Relaxed structures from a DFT study of Si on Mo's site in free-standing monolayer 2H-MoTe2

They can include metastable forms and reference structures, such as a clean host or a free molecule. Learned potentials proposed many of the starting structures, and made any amorphous part.

A slab (Mo35SiTe72, charge +2, net moment 2 μB), relaxed in r2SCAN+rVV10:
108
Lattice="21.2375 0 0 -10.6187 18.3922 0 0 0 20" pbc="T T F"
Te 7.01 14.256 8.116
Te 5.234 17.332 8.116
Te 14.145 2.032 8.214
Te 3.615 2.085 8.155
Te 7.115 2.055 8.205
Te 10.624 2.05 8.193
Te 17.664 2.071 8.193
Te -0.045 2.156 8.224
Te 1.807 5.129 8.185
Te 5.339 5.131 8.205
Te 8.867 5.117 8.195
Te 12.393 5.112 8.204
Te 15.923 5.125 8.206
Te -1.776 5.17 8.159
Te -3.54 8.185 8.201
Te 0.012 8.17 8.22
Te 3.551 8.18 8.194
Te 7.09 8.172 8.193
Te 10.626 8.174 8.204
Te 14.162 8.174 8.189
Te -5.298 11.23 8.201
Te -1.765 11.24 8.198
Te 1.765 11.236 8.195
Te 5.3 11.217 8.199
Te 8.834 11.231 8.214
Te 12.402 11.224 8.206
Te -7.028 14.265 8.159
Te -3.535 14.315 8.22
Te -0.004 14.299 8.195
Te 3.536 14.301 8.235
Te 10.627 14.259 8.193
Te -8.773 17.272 8.224
Te -5.271 17.39 8.185
Te -1.757 17.374 8.194
Te 1.748 17.37 8.199
Te 8.863 17.377 8.627
Mo 7.107 0.002 10
Mo 10.614 0.014 10
Mo 17.395 0.037 10
Mo 3.652 0.076 10
Si 1.061 0.611 10
Mo 1.894 3.121 10
Mo 5.34 3.081 10
Mo 8.874 3.08 10
Mo 12.383 3.061 10
Mo 15.915 3.077 10
Mo 19.383 3.199 10.001
Mo -3.521 6.142 10
Mo 0.009 6.094 10
Mo 7.106 6.142 10
Mo 10.625 6.132 10
Mo 14.161 6.148 10
Mo 3.557 6.15 10
Mo -1.771 9.202 10
Mo 1.79 9.2 10
Mo 5.321 9.181 10
Mo 8.844 9.19 10
Mo 12.407 9.187 10
Mo 15.921 9.19 10
Mo 3.538 12.23 10
Mo 10.624 12.242 10
Mo -7.058 12.269 10
Mo -3.534 12.254 10
Mo 0.001 12.26 10
Mo 7.044 12.283 10
Mo 8.732 15.043 10
Mo 12.464 15.184 10
Mo -5.335 15.35 10
Mo -1.754 15.34 10
Mo 1.743 15.338 10
Mo 5.364 15.356 10
Mo 3.542 18.348 10
Te 8.863 17.377 11.373
Te 14.145 2.032 11.786
Te 3.616 2.085 11.845
Te 7.115 2.055 11.795
Te 10.624 2.05 11.807
Te 17.664 2.071 11.807
Te -0.045 2.156 11.777
Te 1.807 5.129 11.816
Te 5.339 5.131 11.795
Te 8.867 5.117 11.804
Te 12.393 5.112 11.795
Te 15.923 5.125 11.794
Te -1.777 5.17 11.841
Te -3.54 8.186 11.798
Te 0.012 8.17 11.78
Te 3.551 8.18 11.806
Te 7.09 8.172 11.807
Te 10.626 8.174 11.795
Te 14.162 8.175 11.81
Te -5.298 11.23 11.798
Te -1.765 11.24 11.802
Te 1.765 11.236 11.804
Te 5.3 11.217 11.801
Te 8.834 11.231 11.786
Te 12.402 11.224 11.794
Te -7.028 14.265 11.841
Te -3.535 14.315 11.78
Te -0.004 14.299 11.804
Te 3.536 14.301 11.765
Te 10.627 14.259 11.807
Te -8.773 17.272 11.777
Te -5.271 17.389 11.816
Te -1.757 17.374 11.806
Te 1.747 17.37 11.801
Te 7.01 14.256 11.884
Te 5.234 17.332 11.884

A slab (Mo35SiTe72, charge +2), relaxed in r2SCAN+rVV10:
108
Lattice="21.2375 0 0 -10.6187 18.3922 0 0 0 20" pbc="T T F"
Te 3.599 2.08 8.149
Te 7.009 14.271 8.102
Te 5.244 17.329 8.1
Te 14.143 2.034 8.219
Te 7.103 2.055 8.206
Te 10.617 2.054 8.192
Te 17.655 2.073 8.193
Te -0.072 2.156 8.232
Te 1.796 5.127 8.192
Te 5.329 5.127 8.205
Te 8.86 5.117 8.195
Te 12.389 5.115 8.204
Te 15.922 5.134 8.21
Te -1.786 5.185 8.163
Te -3.537 8.199 8.198
Te 0.012 8.181 8.217
Te 3.548 8.183 8.194
Te 7.085 8.17 8.193
Te 10.622 8.174 8.203
Te 14.164 8.179 8.191
Te -5.288 11.232 8.197
Te -1.758 11.249 8.197
Te 1.768 11.242 8.194
Te 5.304 11.222 8.201
Te 8.831 11.234 8.22
Te 12.407 11.223 8.21
Te -7.024 14.256 8.165
Te -3.53 14.315 8.218
Te 0 14.306 8.194
Te 3.54 14.307 8.24
Te 10.621 14.254 8.192
Te -8.793 17.257 8.233
Te -5.284 17.387 8.192
Te -1.761 17.376 8.194
Te 1.752 17.378 8.203
Te 8.856 17.376 8.636
Mo 7.102 0.003 10
Mo 10.611 0.02 10
Mo 17.371 0.041 10
Mo 3.626 0.083 10
Si 1.015 0.592 10.001
Mo 1.883 3.103 10
Mo 5.323 3.076 10
Mo 8.865 3.082 10
Mo 12.375 3.064 10
Mo 15.918 3.081 10
Mo 19.373 3.208 10
Mo -0.002 6.111 10
Mo 7.099 6.138 10
Mo 10.619 6.133 10
Mo -3.524 6.163 10
Mo 3.553 6.152 10
Mo 14.154 6.152 10
Mo -5.31 9.198 10
Mo -1.77 9.212 10
Mo 1.789 9.206 10
Mo 5.32 9.183 10
Mo 8.84 9.187 10
Mo 12.403 9.184 10
Mo 3.541 12.23 10
Mo 10.628 12.248 10
Mo -7.044 12.259 10
Mo -3.527 12.256 10
Mo 0.008 12.268 10
Mo 7.043 12.306 10
Mo 8.722 15.027 10
Mo 12.46 15.178 10
Mo -5.329 15.339 10
Mo -1.752 15.341 10
Mo 1.742 15.345 10
Mo 5.379 15.371 10
Mo 3.563 18.344 10
Te 8.856 17.377 11.366
Te 14.143 2.034 11.781
Te 7.104 2.055 11.794
Te 10.617 2.054 11.807
Te 17.654 2.073 11.807
Te -0.072 2.157 11.769
Te 1.796 5.127 11.808
Te 5.33 5.128 11.794
Te 8.86 5.117 11.805
Te 12.389 5.115 11.796
Te 15.922 5.134 11.79
Te -1.786 5.185 11.837
Te -3.537 8.199 11.802
Te 0.012 8.181 11.783
Te 3.548 8.183 11.806
Te 7.085 8.17 11.807
Te 10.622 8.174 11.796
Te 14.164 8.179 11.808
Te -5.288 11.232 11.803
Te -1.758 11.249 11.803
Te 1.768 11.242 11.806
Te 5.304 11.222 11.798
Te 8.831 11.234 11.78
Te 12.407 11.223 11.79
Te -7.024 14.256 11.835
Te -3.53 14.315 11.782
Te 0 14.306 11.806
Te 3.54 14.307 11.76
Te 10.621 14.254 11.808
Te -8.792 17.256 11.768
Te -5.284 17.388 11.808
Te -1.76 17.376 11.806
Te 1.752 17.378 11.797
Te 3.599 2.08 11.851
Te 7.009 14.271 11.898
Te 5.244 17.329 11.9

A slab (Mo35SiTe72, charge +2, net moment 2 μB), relaxed in r2SCAN+rVV10:
108
Lattice="21.2375 0 0 -10.6187 18.3922 0 0 0 20" pbc="T T F"
Te -7.012 14.238 8.096
Te 7.016 14.238 8.096
Te 10.621 14.272 8.105
Te -8.639 17.285 8.054
Te 8.64 17.285 8.052
Te -5.216 17.36 8.116
Te 5.219 17.36 8.116
Te 3.536 2.104 8.225
Te 7.085 2.061 8.217
Te 10.621 2.057 8.194
Te 14.158 2.061 8.219
Te 17.708 2.104 8.229
Te -1.751 5.108 8.247
Te 1.755 5.109 8.246
Te 5.302 5.128 8.242
Te 8.849 5.117 8.215
Te 12.393 5.117 8.215
Te 15.939 5.129 8.241
Te -3.533 8.163 8.235
Te 3.537 8.163 8.236
Te 7.078 8.166 8.199
Te 10.621 8.17 8.201
Te 14.164 8.166 8.199
Te -5.293 11.213 8.195
Te -1.758 11.221 8.208
Te 1.763 11.221 8.207
Te 5.298 11.212 8.195
Te 8.837 11.218 8.177
Te 12.405 11.218 8.177
Te -3.519 14.291 8.201
Te 0.002 14.291 8.191
Te 3.524 14.291 8.202
Te -1.746 17.375 8.192
Te 1.75 17.375 8.192
Te 0.002 8.144 8.278
Te 0.003 1.948 8.6
Si 10.617 17.908 9.615
Mo 3.716 0.029 9.936
Mo 17.523 0.027 9.937
Mo 10.621 12.263 9.946
Mo -8.771 15.199 9.889
Mo 8.775 15.199 9.889
Mo 10.621 0.019 9.997
Mo 5.317 3.075 10.029
Mo 8.864 3.065 10.006
Mo 12.377 3.066 10.006
Mo 15.926 3.079 10.031
Mo 7.084 6.147 10.02
Mo 10.621 6.138 10.007
Mo 14.158 6.147 10.02
Mo -1.782 9.205 10.034
Mo 1.786 9.206 10.034
Mo 5.328 9.189 10.012
Mo 8.843 9.195 9.993
Mo 12.398 9.195 9.993
Mo 15.914 9.189 10.012
Mo -3.534 12.244 9.994
Mo 3.538 12.244 9.995
Mo -7.067 12.278 9.971
Mo 0.002 12.26 10.007
Mo 7.071 12.278 9.971
Mo -5.338 15.343 9.954
Mo -1.752 15.332 9.989
Mo 1.756 15.333 9.989
Mo 5.342 15.343 9.955
Mo -3.532 18.373 9.988
Mo 3.535 18.372 9.989
Mo 1.879 3.192 10.146
Mo -3.518 6.135 10.052
Mo 0.002 6.084 10.087
Mo 3.52 6.135 10.052
Mo 19.368 3.194 10.15
Te -8.835 17.425 11.544
Te 8.835 17.423 11.545
Te 10.621 14.328 11.706
Te 3.605 2.006 11.848
Te 7.105 2.031 11.797
Te 10.621 2.046 11.814
Te 14.137 2.032 11.797
Te 17.637 2.006 11.849
Te 5.331 5.121 11.825
Te 8.86 5.112 11.807
Te 12.382 5.113 11.808
Te 15.91 5.123 11.827
Te -3.558 8.201 11.831
Te 0.002 8.199 11.827
Te 3.562 8.201 11.831
Te 7.097 8.187 11.818
Te 10.621 8.187 11.795
Te 14.145 8.187 11.817
Te -5.319 11.249 11.789
Te 5.323 11.249 11.789
Te -1.771 11.258 11.816
Te 1.775 11.258 11.817
Te 8.857 11.257 11.763
Te 12.385 11.258 11.763
Te -7.077 14.307 11.782
Te -3.551 14.313 11.757
Te 0.002 14.309 11.799
Te 3.555 14.313 11.756
Te 7.081 14.307 11.782
Te -5.271 17.346 11.8
Te 5.273 17.346 11.801
Te -1.758 17.37 11.792
Te 1.762 17.37 11.793
Te 0.004 2.277 11.924
Te -1.803 5.2 11.948
Te 1.806 5.196 11.947

A slab (Mo35SiTe72, charge +2, net moment 4 μB), relaxed in r2SCAN+rVV10:
108
Lattice="21.2375 0 0 -10.6187 18.3922 0 0 0 20" pbc="T T F"
Te -7.021 14.243 8.092
Te 7.024 14.244 8.092
Te 10.62 14.276 8.101
Te -8.648 17.295 8.064
Te 8.649 17.296 8.063
Te -5.22 17.356 8.101
Te 5.221 17.356 8.102
Te 3.529 2.097 8.205
Te 7.085 2.055 8.192
Te 10.62 2.054 8.173
Te 14.154 2.055 8.192
Te 17.71 2.098 8.206
Te -1.751 5.118 8.211
Te 1.753 5.118 8.211
Te 5.299 5.127 8.221
Te 8.847 5.116 8.194
Te 12.392 5.116 8.193
Te 15.94 5.127 8.222
Te -3.536 8.164 8.215
Te 3.538 8.164 8.215
Te 7.077 8.167 8.18
Te 10.62 8.17 8.185
Te 14.162 8.167 8.18
Te -5.297 11.214 8.182
Te -1.761 11.223 8.188
Te 1.763 11.223 8.188
Te 5.3 11.215 8.182
Te 8.838 11.221 8.166
Te 12.402 11.22 8.165
Te -3.524 14.289 8.185
Te 0.001 14.29 8.174
Te 3.526 14.289 8.185
Te -1.748 17.371 8.172
Te 1.75 17.371 8.172
Te 0.001 8.147 8.262
Te 0.001 1.925 8.634
Si 10.618 17.853 9.672
Mo 3.716 0.017 9.927
Mo 17.523 0.018 9.927
Mo 10.621 12.266 9.939
Mo -8.778 15.204 9.89
Mo 8.781 15.206 9.891
Mo -5.336 15.339 9.943
Mo 5.339 15.34 9.944
Mo 10.62 0.014 9.976
Mo 5.318 3.068 10.002
Mo 8.861 3.063 9.983
Mo 12.377 3.063 9.984
Mo 15.921 3.068 10.003
Mo -3.506 6.132 10.028
Mo 3.508 6.132 10.028
Mo 7.082 6.146 9.998
Mo 10.62 6.135 9.987
Mo 14.156 6.146 9.998
Mo -1.785 9.206 10.013
Mo 1.787 9.207 10.013
Mo 5.327 9.187 9.994
Mo 8.841 9.194 9.977
Mo 12.398 9.195 9.977
Mo 15.913 9.186 9.994
Mo -3.534 12.244 9.979
Mo 3.536 12.243 9.979
Mo -7.071 12.276 9.96
Mo 0.001 12.257 9.988
Mo 7.072 12.277 9.96
Mo -1.755 15.33 9.971
Mo 1.757 15.331 9.971
Mo -3.531 18.372 9.968
Mo 3.532 18.373 9.969
Mo 1.89 3.22 10.112
Mo 19.349 3.22 10.112
Mo 0.001 6.076 10.066
Te -8.817 17.422 11.563
Te 8.818 17.423 11.565
Te -3.549 14.31 11.743
Te 3.551 14.31 11.743
Te 10.62 14.325 11.707
Te 3.599 2.014 11.821
Te 7.103 2.032 11.776
Te 10.619 2.044 11.789
Te 14.136 2.032 11.777
Te 17.64 2.015 11.822
Te 5.325 5.116 11.797
Te 8.857 5.109 11.786
Te 12.382 5.109 11.786
Te 15.914 5.117 11.797
Te -3.558 8.197 11.81
Te 0.001 8.198 11.802
Te 3.56 8.197 11.809
Te 7.094 8.182 11.8
Te 10.62 8.183 11.776
Te 14.145 8.182 11.8
Te -5.318 11.246 11.773
Te 5.321 11.246 11.774
Te -1.771 11.256 11.799
Te 1.773 11.256 11.8
Te 8.855 11.253 11.752
Te 12.385 11.253 11.753
Te -7.074 14.304 11.772
Te 0.001 14.308 11.779
Te 7.077 14.304 11.772
Te -5.264 17.346 11.788
Te 5.265 17.347 11.788
Te -1.758 17.369 11.772
Te 1.759 17.369 11.773
Te 0.001 2.328 11.903
Te -1.796 5.198 11.937
Te 1.798 5.198 11.937

A slab (Mo35SiTe72, net moment 2 μB), relaxed in r2SCAN+rVV10:
108
Lattice="21.2375 0 0 -10.6187 18.3922 0 0 0 20" pbc="T T F"
Te 8.674 17.268 7.982
Te 7.006 14.234 8.067
Te 5.212 17.341 8.068
Te 10.604 2.047 8.211
Te 14.15 2.047 8.183
Te 17.72 2.099 8.181
Te 8.845 5.106 8.218
Te 12.39 5.113 8.207
Te 15.938 5.135 8.205
Te -1.757 5.162 8.206
Te -3.533 8.188 8.217
Te 0.01 8.162 8.248
Te 3.535 8.154 8.223
Te 7.076 8.159 8.21
Te 10.624 8.172 8.207
Te 14.165 8.177 8.2
Te -5.294 11.237 8.218
Te -1.77 11.239 8.214
Te 1.755 11.223 8.204
Te 5.291 11.208 8.185
Te 8.849 11.23 8.183
Te 12.416 11.234 8.205
Te -7.025 14.288 8.207
Te -3.545 14.318 8.247
Te -0.021 14.299 8.205
Te 3.502 14.283 8.17
Te 10.679 14.297 8.183
Te -1.789 17.375 8.223
Te 1.734 17.369 8.184
Te 3.531 2.037 8.295
Te 7.063 2.046 8.261
Te 1.773 5.062 8.29
Te 5.304 5.092 8.261
Te -5.347 17.395 8.29
Te -0.067 2.014 8.409
Te -8.908 17.325 8.407
Mo 8.759 15.245 9.833
Mo 6.965 18.356 9.832
Mo 5.313 15.328 9.911
Mo 10.613 0.001 10.004
Mo 8.857 3.074 10.025
Mo 12.39 3.06 9.991
Mo 15.919 3.072 9.971
Mo 3.546 6.145 10.05
Mo 7.092 6.133 10.025
Mo 10.619 6.13 10.004
Mo 14.163 6.141 9.999
Mo -3.526 6.152 10.015
Mo -1.769 9.209 10.021
Mo 1.784 9.2 10.021
Mo 5.309 9.188 10.005
Mo 8.844 9.199 9.991
Mo 12.401 9.194 10
Mo 15.925 9.193 10.008
Mo 3.534 12.249 9.979
Mo 10.622 12.248 9.971
Mo -7.054 12.261 10.016
Mo -3.527 12.255 10.021
Mo -0.002 12.259 10.006
Mo 7.059 12.267 9.957
Mo -1.759 15.336 10.021
Mo 1.758 15.327 9.979
Mo -3.522 18.39 10.05
Mo 3.535 18.371 9.957
Mo 3.585 0.05 10.143
Mo 1.838 3.079 10.143
Mo 5.308 3.063 10.08
Mo -1.819 3.217 10.065
Mo -0.009 6.123 10.058
Mo -8.74 15.208 10.066
Mo -5.319 15.32 10.058
Si 0.753 0.433 10.351
Te 9.076 17.5 11.296
Te 17.679 1.975 11.725
Te 3.562 14.317 11.741
Te 7.075 14.343 11.734
Te 10.551 14.322 11.725
Te 5.342 17.347 11.732
Te 7.115 2.048 11.842
Te 10.638 2.043 11.802
Te 14.166 2.023 11.765
Te 5.331 5.136 11.841
Te 8.866 5.118 11.817
Te 12.396 5.104 11.789
Te 15.925 5.098 11.787
Te -3.547 8.192 11.81
Te 0.008 8.2 11.819
Te 3.553 8.199 11.828
Te 7.089 8.19 11.803
Te 10.619 8.182 11.788
Te 14.156 8.172 11.803
Te -5.297 11.223 11.81
Te -1.757 11.246 11.818
Te 12.378 11.241 11.787
Te 1.781 11.255 11.8
Te 5.315 11.255 11.776
Te 8.836 11.256 11.765
Te -3.512 14.297 11.82
Te 0.02 14.306 11.799
Te -1.74 17.368 11.828
Te 1.787 17.366 11.776
Te -1.803 5.199 11.887
Te 1.792 5.158 11.877
Te -7.016 14.229 11.887
Te -5.254 17.364 11.876
Te 3.592 2.072 11.952
Te -0.052 2.267 12.016
Te -8.68 17.211 12.018

A slab (Mo35SiTe72, net moment 2 μB), relaxed in r2SCAN+rVV10:
108
Lattice="21.2375 0 0 -10.6187 18.3922 0 0 0 20" pbc="T T F"
Te -8.674 17.271 7.982
Te -7.004 14.235 8.065
Te -5.21 17.344 8.066
Te 7.09 2.049 8.183
Te 10.636 2.049 8.211
Te 3.518 2.101 8.179
Te 5.302 5.137 8.204
Te 8.85 5.115 8.205
Te 12.395 5.107 8.22
Te 1.759 5.164 8.208
Te -3.533 8.155 8.224
Te -0.008 8.163 8.248
Te 3.535 8.19 8.216
Te 7.075 8.179 8.202
Te 10.616 8.174 8.207
Te 14.164 8.16 8.21
Te -5.289 11.209 8.184
Te -1.753 11.224 8.204
Te 1.772 11.241 8.216
Te 5.296 11.24 8.218
Te 8.823 11.236 8.204
Te 12.391 11.231 8.183
Te -3.5 14.284 8.171
Te 0.024 14.301 8.205
Te 3.547 14.321 8.248
Te 7.027 14.29 8.208
Te 10.56 14.299 8.181
Te -1.731 17.371 8.183
Te 1.792 17.377 8.225
Te 14.177 2.047 8.261
Te 17.708 2.04 8.297
Te -1.771 5.063 8.29
Te 15.936 5.094 8.262
Te 5.351 17.397 8.291
Te 0.068 2.016 8.408
Te 8.909 17.328 8.408
Mo -8.758 15.246 9.831
Mo -6.963 18.358 9.829
Mo -5.313 15.331 9.91
Mo 10.625 0.003 10.005
Mo 5.319 3.074 9.97
Mo 8.851 3.063 9.99
Mo 12.383 3.074 10.026
Mo 7.077 6.141 9.999
Mo 10.619 6.132 10.004
Mo 14.149 6.135 10.026
Mo 3.53 6.155 10.015
Mo -5.307 9.191 10.005
Mo -1.781 9.202 10.021
Mo 1.772 9.209 10.021
Mo 5.312 9.196 10.008
Mo 8.84 9.197 9.999
Mo 12.395 9.199 9.991
Mo -7.057 12.271 9.956
Mo -3.532 12.25 9.978
Mo 0.002 12.262 10.007
Mo 3.531 12.258 10.021
Mo 7.056 12.261 10.016
Mo 10.617 12.251 9.971
Mo -1.755 15.33 9.978
Mo 1.761 15.337 10.022
Mo -3.533 18.372 9.956
Mo 14.144 0 10.05
Mo 17.655 0.052 10.143
Mo 15.93 3.066 10.081
Mo 19.403 3.081 10.143
Mo 1.821 3.217 10.065
Mo -3.543 6.146 10.05
Mo 0.011 6.125 10.058
Mo 8.743 15.211 10.066
Mo 5.321 15.323 10.059
Si 20.495 0.431 10.351
Te -9.074 17.502 11.295
Te 3.561 1.976 11.725
Te -7.074 14.346 11.733
Te -3.561 14.319 11.739
Te 10.69 14.324 11.724
Te -5.341 17.349 11.732
Te 7.073 2.024 11.763
Te 10.601 2.045 11.803
Te 14.125 2.049 11.844
Te 5.315 5.099 11.786
Te 8.844 5.105 11.789
Te 12.373 5.12 11.816
Te 15.908 5.138 11.843
Te -3.551 8.202 11.827
Te -0.005 8.201 11.82
Te 3.549 8.194 11.811
Te 7.084 8.174 11.801
Te 10.621 8.184 11.788
Te 14.15 8.192 11.804
Te 1.76 11.248 11.817
Te 5.299 11.225 11.811
Te 8.862 11.243 11.788
Te -5.314 11.258 11.776
Te -1.78 11.258 11.801
Te 12.404 11.258 11.763
Te -0.019 14.308 11.8
Te 3.515 14.3 11.821
Te -1.786 17.368 11.776
Te 1.742 17.37 11.827
Te -1.79 5.16 11.878
Te 1.806 5.2 11.886
Te 7.019 14.231 11.887
Te 5.257 17.366 11.877
Te 17.648 2.075 11.953
Te 0.055 2.267 12.017
Te 8.685 17.214 12.018

A slab (Mo35SiTe72), relaxed in r2SCAN+rVV10:
108
Lattice="21.2375 0 0 -10.6187 18.3922 0 0 0 20" pbc="T T F"
Te -6.989 14.237 8.03
Te -8.657 17.314 7.969
Te -5.256 17.375 8.087
Te 14.181 2.047 8.25
Te 3.559 2.127 8.168
Te 7.091 2.065 8.185
Te 10.636 2.053 8.202
Te 1.776 5.131 8.228
Te 5.316 5.148 8.207
Te 8.856 5.124 8.194
Te 12.398 5.11 8.204
Te 15.941 5.085 8.246
Te -3.526 8.14 8.207
Te -0.002 8.146 8.232
Te 3.534 8.186 8.202
Te 7.078 8.186 8.193
Te 10.618 8.183 8.194
Te 14.166 8.161 8.19
Te -5.293 11.211 8.172
Te -1.756 11.218 8.184
Te 1.765 11.233 8.201
Te 5.288 11.236 8.21
Te 12.39 11.243 8.158
Te 8.82 11.251 8.183
Te -3.504 14.293 8.153
Te 0.015 14.3 8.19
Te 3.529 14.315 8.232
Te 6.99 14.275 8.176
Te 10.556 14.345 8.173
Te -1.742 17.377 8.166
Te 1.781 17.377 8.208
Te 17.722 2.023 8.288
Te -1.749 5.016 8.291
Te 5.338 17.389 8.293
Te 0.131 1.893 8.434
Te 8.863 17.312 8.431
Mo -8.706 15.302 9.785
Mo 3.655 0.068 9.882
Mo -7.071 12.29 9.935
Mo 10.62 12.267 9.94
Mo -5.324 15.321 9.895
Mo -3.525 18.376 9.949
Mo 10.619 0 9.99
Mo 5.323 3.094 9.985
Mo 8.861 3.077 9.983
Mo 12.39 3.079 10.012
Mo -3.536 6.127 10.031
Mo 0.016 6.115 10.048
Mo 10.626 6.139 9.991
Mo 14.153 6.136 10.008
Mo 3.544 6.169 10.013
Mo 7.095 6.153 9.995
Mo -1.776 9.194 10.002
Mo 1.772 9.202 10.008
Mo 5.308 9.193 9.999
Mo 8.843 9.216 9.984
Mo 12.402 9.214 9.971
Mo 15.932 9.184 9.984
Mo -3.53 12.254 9.958
Mo -0.005 12.256 9.989
Mo 3.518 12.256 10.008
Mo 7.053 12.272 10.001
Mo 8.671 15.21 10.042
Mo -1.76 15.335 9.963
Mo 1.753 15.337 10.007
Mo 5.304 15.301 10.05
Mo 3.51 18.39 10.038
Mo 19.426 3.016 10.144
Mo 1.855 3.15 10.065
Mo 15.943 3.059 10.069
Mo 17.638 0.059 10.153
Si 20.491 0.38 10.419
Te -9.041 17.522 11.316
Te -5.32 11.261 11.745
Te 12.397 11.277 11.743
Te -3.563 14.32 11.722
Te -7.082 14.362 11.721
Te 10.689 14.377 11.658
Te -5.325 17.355 11.717
Te 3.601 2.011 11.783
Te 7.09 2.031 11.756
Te 10.608 2.046 11.788
Te 14.127 2.05 11.829
Te 5.33 5.126 11.789
Te 8.857 5.116 11.785
Te 12.38 5.125 11.802
Te 15.913 5.137 11.825
Te -3.546 8.189 11.804
Te -0.006 8.191 11.807
Te 3.546 8.199 11.809
Te 7.093 8.189 11.791
Te 10.628 8.198 11.769
Te 14.153 8.196 11.785
Te 1.749 11.242 11.802
Te 5.293 11.225 11.794
Te -1.786 11.25 11.782
Te 8.871 11.264 11.768
Te -0.029 14.304 11.782
Te 3.494 14.292 11.812
Te -1.787 17.367 11.768
Te 1.73 17.368 11.816
Te -1.779 5.128 11.857
Te 1.814 5.177 11.859
Te 6.99 14.217 11.892
Te 5.23 17.355 11.867
Te 17.648 2.076 11.961
Te 0.081 2.235 12.031
Te 8.639 17.176 12.027

A slab (Mo35SiTe72, net moment 2 μB), relaxed in r2SCAN+rVV10:
108
Lattice="21.2375 0 0 -10.6187 18.3922 0 0 0 20" pbc="T T F"
Te -1.773 5.162 8.15
Te -7.034 14.276 8.149
Te 7.093 2.037 8.217
Te 10.623 2.046 8.201
Te 14.155 2.035 8.21
Te 17.699 2.043 8.216
Te 3.562 2.057 8.203
Te 5.311 5.124 8.217
Te 8.854 5.112 8.204
Te 12.394 5.11 8.209
Te 15.936 5.116 8.214
Te 1.788 5.163 8.168
Te -3.541 8.185 8.204
Te 0.004 8.178 8.227
Te 3.546 8.194 8.194
Te 7.083 8.176 8.201
Te 10.622 8.178 8.209
Te 14.16 8.175 8.197
Te -5.3 11.233 8.204
Te -1.765 11.242 8.196
Te 1.764 11.243 8.198
Te 5.298 11.229 8.201
Te 8.841 11.241 8.21
Te 12.399 11.243 8.213
Te -3.534 14.307 8.226
Te 0 14.298 8.198
Te 3.531 14.3 8.221
Te 7.028 14.264 8.155
Te 10.619 14.306 8.216
Te 5.249 17.347 8.156
Te -5.254 17.359 8.168
Te -1.75 17.365 8.194
Te 1.755 17.366 8.201
Te 0.012 2.114 8.293
Te -8.782 17.346 8.293
Te 8.769 17.324 8.29
Si 0.004 0.003 9.997
Mo 3.699 0.016 10
Mo 10.618 0.003 10
Mo 5.319 3.071 10.001
Mo 8.865 3.069 10
Mo 12.388 3.06 10
Mo 15.923 3.066 10
Mo -1.839 3.219 10
Mo 1.864 3.196 10
Mo -3.511 6.146 10
Mo -0.003 6.104 10.001
Mo 7.091 6.142 10
Mo 10.622 6.132 10
Mo 14.164 6.143 10
Mo 3.525 6.174 10.001
Mo -1.778 9.213 10
Mo 1.789 9.212 10
Mo 5.312 9.194 10
Mo 8.845 9.198 10
Mo 12.402 9.194 10
Mo 15.922 9.193 10
Mo -3.529 12.245 10
Mo 3.532 12.246 10
Mo -7.052 12.279 10
Mo -0.003 12.26 10
Mo 7.049 12.265 10
Mo 10.617 12.256 10
Mo -8.75 15.19 9.999
Mo 8.746 15.185 10.001
Mo -5.334 15.338 10
Mo -1.747 15.335 10
Mo 1.752 15.328 10
Mo 5.323 15.334 10
Mo -3.51 18.358 10
Mo 3.528 18.364 10
Mo 6.905 18.374 10.001
Te 0.011 2.111 11.704
Te -8.786 17.346 11.703
Te 8.768 17.323 11.713
Te 7.093 2.037 11.784
Te 10.623 2.046 11.799
Te 14.155 2.035 11.79
Te 17.699 2.043 11.785
Te 3.562 2.056 11.798
Te 5.311 5.124 11.784
Te 8.854 5.112 11.796
Te 12.394 5.11 11.791
Te 15.936 5.116 11.787
Te 1.788 5.163 11.833
Te -3.541 8.186 11.796
Te 0.004 8.178 11.774
Te 3.546 8.194 11.806
Te 7.083 8.177 11.799
Te 10.622 8.178 11.791
Te 14.16 8.175 11.803
Te -5.3 11.233 11.796
Te -1.765 11.242 11.805
Te 1.764 11.243 11.802
Te 5.298 11.229 11.799
Te 8.84 11.241 11.79
Te 12.399 11.243 11.787
Te -3.534 14.307 11.774
Te 0 14.298 11.802
Te 3.531 14.3 11.779
Te 7.028 14.263 11.844
Te 10.619 14.307 11.784
Te 5.248 17.346 11.844
Te -5.254 17.359 11.832
Te -1.75 17.365 11.806
Te 1.755 17.366 11.799
Te -1.773 5.162 11.851
Te -7.035 14.276 11.85
